Relaxed crystal structures

SeO2 (Pmc21), relaxed in HSE06+D3:
{"group": "Pmc2_1", "cell": {"a": 5.041, "b": 4.458, "c": 7.511}, "sites": [["Se", "2a", 0, 0.118, 0], ["Se", "2b", 0.5, 0.257, 0.3758], ["O", "2a", 0, 0.25, 0.201], ["O", "2b", 0.5, 0.3863, 0.913], ["O", "4c", 0.2505, 0.158, 0.5341]]}

Nd2O2Se (P-3m1), relaxed in HSE06+D3:
{"group": "P-3m1", "cell": {"a": 3.953, "c": 6.954}, "sites": [["Nd", "2d", "1/3", "2/3", 0.2876], ["O", "2d", "1/3", "2/3", 0.6263], ["Se", "1a", 0, 0, 0]]}

ThOSe (P4/nmm), relaxed in HSE06+D3:
{"group": "P4/nmm", "origin": 2, "cell": {"a": 3.98, "c": 6.942}, "sites": [["Th", "2c", 0.25, 0.25, 0.1897], ["O", "2a", 0.75, 0.25, 0], ["Se", "2c", 0.25, 0.25, 0.6351]]}

Bi4O4Se3 (Amm2), relaxed in HSE06+D3:
{"group": "Amm2", "cell": {"a": 8.236, "b": 3.871, "c": 13.011}, "sites": [["Bi", "2a", 0, 0, 0], ["Bi", "2b", 0.5, 0, 0.0183], ["Bi", "4c", 0.2322, 0, 0.6914], ["O", "2a", 0, 0, 0.5847], ["O", "2b", 0.5, 0, 0.6163], ["O", "4c", 0.24, 0, 0.0877], ["Se", "2a", 0, 0, 0.3015], ["Se", "4c", 0.353, 0, 0.3561]]}

Bi4O4Se3 (Cm), relaxed in HSE06+D3:
{"group": "Cm", "cell": {"a": 13.006, "b": 3.867, "c": 8.222, "beta": 93.71}, "sites": [["Bi", "2a", 0, 0, 0], ["Bi", "2a", 0.0208, 0, 0.517], ["Bi", "2a", 0.6883, 0, 0.2589], ["Bi", "2a", 0.6978, 0, 0.7971], ["O", "2a", 0.5868, 0, 0.0136], ["O", "2a", 0.6186, 0, 0.5238], ["O", "2a", 0.0811, 0, 0.2561], ["O", "2a", 0.0991, 0, 0.7776], ["Se", "2a", 0.3063, 0, 0.0519], ["Se", "2a", 0.3511, 0, 0.4002], ["Se", "2a", 0.3671, 0, 0.6964]]}

Rb2Se2O5 (P1), relaxed in HSE06+D3:
{"group": "P1", "cell": {"a": 4.631, "b": 5.988, "c": 7.287, "alpha": 112.38, "beta": 107.22, "gamma": 89.59}, "sites": [["Rb", "1a", 0, 0, 0], ["Rb", "1a", 0.2294, 0.6664, 0.38], ["Se", "1a", 0.3872, 0.4549, 0.8343], ["Se", "1a", 0.7655, 0.2129, 0.471], ["O", "1a", 0.1126, 0.4709, 0.9387], ["O", "1a", 0.1851, 0.2427, 0.5616], ["O", "1a", 0.4113, 0.7102, 0.7998], ["O", "1a", 0.7065, 0.9167, 0.3354], ["O", "1a", 0.7044, 0.332, 0.2943]]}

Rb2Se2O5 (C2221), relaxed in HSE06+D3:
{"group": "C222_1", "cell": {"a": 7.295, "b": 9.439, "c": 9.423}, "sites": [["Rb", "4a", 0.0102, 0, 0], ["Rb", "4a", 0.5128, 0, 0], ["Se", "8c", 0.2385, 0.2599, 0.7613], ["O", "4b", 0, 0.8004, 0.25], ["O", "8c", 0.2262, 0.2566, 0.4336], ["O", "8c", 0.2294, 0.4324, 0.7355]]}
